Relaxed structures: P4/mmm TiAl(101) on P3221 SiO2(10-10)

2 cells of TiAl(101) on 1 of SiO2(10-10), with [10-1] along [1-210]; the film is strained by −1.3% and −4.1% in the plane and +1.3% along its normal. The learned potential PET-MAD placed the film on the substrate, for up to three pairs of terminations. DFT then relaxed up to 6 Å on each side of the interface, with the rest of the substrate held and the rest of the film rigid, and the same atoms of each slab alone.

The interface (10 Al, 30 O, 15 Si and 10 Ti atoms), relaxed in r2SCAN+rVV10:
65
Lattice="4.874 0 0 0 5.3827 0 0 0 46.08" pbc="T T F"
O 4.473 4.505 7.05
Si 4.843 3.753 8.301
O 4.135 2.419 8.843
O 1.075 4.196 9.397
O 2.128 1.178 9.987
Si 3.595 1.794 10.233
Si 1.16 5.38 10.508
O 4.555 0.599 10.739
O 3.562 2.972 11.335
O 1.696 4.76 11.892
Si 2.619 3.579 12.495
O 1.676 2.396 13.059
O 3.544 4.193 13.66
O 4.529 1.19 14.228
Si 1.132 1.794 14.454
Si 3.569 0 14.754
O 2.092 0.604 14.98
O 1.107 2.984 15.549
O 4.112 4.779 16.146
Si 0.173 3.588 16.715
O 4.112 2.398 17.283
O 1.107 4.193 17.881
O 2.092 1.19 18.449
Si 3.569 1.794 18.675
Si 1.132 0 18.975
O 4.529 0.604 19.201
O 3.544 2.984 19.77
O 1.675 4.779 20.367
Si 2.61 3.588 20.936
O 1.675 2.398 21.504
O 3.544 4.193 22.102
O 4.529 1.19 22.67
Si 1.132 1.794 22.896
Si 3.573 0.003 23.192
O 2.094 0.601 23.41
O 1.075 2.964 24.01
O 4.15 4.819 24.589
Si 0.125 3.567 25.163
O 3.922 2.459 25.65
O 1.023 4.007 26.425
O 1.907 1.043 26.522
Si 3.334 1.668 26.904
O 4.363 0.492 27.411
Si 1.073 5.312 27.423
O 3.198 2.511 28.314
Ti 4.225 1.07 29.629
Al 1.711 2.403 29.649
Ti 4.202 3.696 29.718
Al 1.734 5.085 29.755
Ti 2.605 1.064 31.979
Al 0.162 2.4 32.004
Ti 2.586 3.738 31.972
Al 0.16 5.096 31.993
Ti 1.062 1.06 34.318
Al 3.499 2.406 34.318
Ti 1.062 3.752 34.318
Al 3.499 5.098 34.318
Ti 4.36 1.059 36.63
Ti 4.36 3.751 36.63
Al 1.922 2.405 36.656
Al 1.922 5.097 36.656
Ti 2.775 1.057 38.943
Ti 2.775 3.748 38.943
Al 0.353 2.401 39.077
Al 0.353 5.092 39.077

The slab of P3221 SiO2(10-10) alone (30 O and 15 Si atoms), relaxed in r2SCAN+rVV10:
45
Lattice="4.874 0 0 0 5.3827 0 0 0 34.56" pbc="T T F"
O 4.473 4.505 6.701
Si 4.843 3.753 7.952
O 4.135 2.419 8.494
O 1.075 4.196 9.048
O 2.128 1.178 9.638
Si 3.595 1.794 9.884
Si 1.16 5.38 10.16
O 4.555 0.599 10.39
O 3.562 2.972 10.986
O 1.696 4.76 11.543
Si 2.619 3.579 12.147
O 1.676 2.396 12.711
O 3.544 4.193 13.312
O 4.529 1.19 13.88
Si 1.132 1.794 14.106
Si 3.569 0 14.406
O 2.092 0.604 14.632
O 1.107 2.984 15.2
O 4.112 4.779 15.798
Si 0.173 3.588 16.366
O 4.112 2.398 16.935
O 1.107 4.193 17.533
O 2.092 1.19 18.101
Si 3.569 1.794 18.327
Si 1.132 0 18.627
O 4.529 0.604 18.853
O 3.544 2.984 19.421
O 1.675 4.779 20.019
Si 2.61 3.588 20.587
O 1.675 2.398 21.156
O 3.544 4.193 21.754
O 4.529 1.19 22.322
Si 1.132 1.794 22.548
Si 3.567 5.374 22.854
O 2.094 0.611 23.091
O 1.14 3.021 23.613
O 4.068 4.705 24.23
Si 0.198 3.58 24.805
O 4.403 2.287 25.47
O 1.112 4.356 25.915
O 2.853 0.741 26.753
Si 1.416 0.186 26.857
Si 3.912 1.995 27.04
O 0.331 1.04 27.591
O 3.429 3.234 27.8

The strained slab of P4/mmm TiAl(101) alone (10 Al and 10 Ti atoms), relaxed in r2SCAN+rVV10:
20
Lattice="4.874 0 0 0 5.3827 0 0 0 23.04" pbc="T T F"
Al 1.81 2.401 6.766
Al 1.81 5.093 6.766
Ti 4.252 1.056 6.919
Ti 4.251 3.747 6.918
Ti 2.679 1.057 9.197
Al 0.256 2.402 9.183
Ti 2.679 3.748 9.197
Al 0.256 5.094 9.183
Ti 1.132 1.057 11.519
Al 3.569 2.403 11.519
Ti 1.132 3.749 11.519
Al 3.569 5.094 11.519
Ti 4.429 1.056 13.83
Ti 4.429 3.748 13.83
Al 1.991 2.402 13.856
Al 1.991 5.094 13.856
Ti 2.844 1.054 16.143
Ti 2.844 3.745 16.143
Al 0.423 2.398 16.277
Al 0.423 5.089 16.277

The interface (10 Al, 30 O, 15 Si and 10 Ti atoms), relaxed in r2SCAN+rVV10:
65
Lattice="4.874 0 0 0 5.3827 0 0 0 44.8" pbc="T T F"
O 0.984 3.945 6.559
O 2.753 0.761 6.797
Si 1.468 5.165 7.348
Si 3.839 1.584 7.566
O 0.406 1.032 7.655
O 3.558 2.802 8.51
O 1.97 4.863 8.912
Si 2.636 3.586 9.608
O 1.626 2.469 10.183
O 3.572 4.16 10.794
O 4.532 1.18 11.317
Si 1.129 1.802 11.562
Si 3.569 0 11.863
O 2.092 0.604 12.089
O 1.107 2.984 12.657
O 4.112 4.779 13.255
Si 0.173 3.588 13.823
O 4.112 2.398 14.392
O 1.107 4.193 14.99
O 2.092 1.19 15.558
Si 3.569 1.794 15.784
Si 1.132 0 16.084
O 4.529 0.604 16.31
O 3.544 2.984 16.878
O 1.675 4.779 17.476
Si 2.61 3.588 18.045
O 1.675 2.398 18.613
O 3.544 4.193 19.211
O 4.529 1.19 19.779
Si 1.132 1.794 20.005
Si 3.569 0 20.305
O 2.092 0.604 20.531
O 1.107 2.984 21.099
O 4.096 4.766 21.698
Si 0.217 3.63 22.276
O 4.228 2.426 22.932
O 1.2 4.337 23.339
O 2.252 1.23 24.223
Si 3.736 1.855 24.36
Si 1.262 5.378 24.571
O 4.683 0.642 24.87
O 3.803 3.086 25.404
O 1.726 4.561 25.881
Si 2.973 3.801 26.625
O 2.438 2.391 27.526
Ti 3.412 0.968 28.746
Al 0.954 2.315 28.733
Al 0.924 5.012 28.888
Ti 3.451 3.647 29.032
Ti 1.869 0.988 31.156
Al 4.284 2.3 31.198
Ti 1.771 3.671 31.191
Al 4.284 5.033 31.202
Ti 0.301 0.979 33.518
Al 2.738 2.325 33.518
Ti 0.301 3.67 33.518
Al 2.738 5.016 33.518
Ti 3.598 0.978 35.83
Ti 3.598 3.669 35.83
Al 1.16 2.324 35.856
Al 1.16 5.015 35.856
Ti 2.013 0.976 38.143
Ti 2.013 3.667 38.143
Al 4.466 2.319 38.277
Al 4.466 5.011 38.277

The slab of P3221 SiO2(10-10) alone (30 O and 15 Si atoms), relaxed in r2SCAN+rVV10:
45
Lattice="4.874 0 0 0 5.3827 0 0 0 34.56" pbc="T T F"
O 0.984 3.945 6.743
O 2.753 0.761 6.982
Si 1.468 5.165 7.533
O 0.406 1.032 7.839
Si 3.839 1.584 7.75
O 3.558 2.802 8.695
O 1.97 4.863 9.097
Si 2.636 3.586 9.792
O 1.626 2.469 10.367
O 3.572 4.16 10.979
O 4.532 1.18 11.502
Si 1.129 1.802 11.747
Si 3.569 0 12.047
O 2.092 0.604 12.273
O 1.107 2.984 12.842
O 4.112 4.779 13.44
Si 0.173 3.588 14.008
O 4.112 2.398 14.576
O 1.107 4.193 15.174
O 2.092 1.19 15.742
Si 3.569 1.794 15.968
Si 1.132 0 16.268
O 4.529 0.604 16.494
O 3.544 2.984 17.063
O 1.675 4.779 17.661
Si 2.61 3.588 18.229
O 1.675 2.398 18.797
O 3.544 4.193 19.395
O 4.529 1.19 19.963
Si 1.132 1.794 20.189
Si 3.569 0 20.489
O 2.092 0.604 20.715
O 1.107 2.984 21.284
O 4.116 4.781 21.883
Si 0.18 3.594 22.454
O 4.125 2.399 23.022
O 1.111 4.192 23.628
O 2.113 1.181 24.186
Si 3.591 1.786 24.414
Si 1.15 0.003 24.729
O 4.554 0.612 24.937
O 3.498 2.998 25.495
O 1.688 4.743 26.109
Si 2.246 3.288 26.483
O 1.623 2.27 27.406
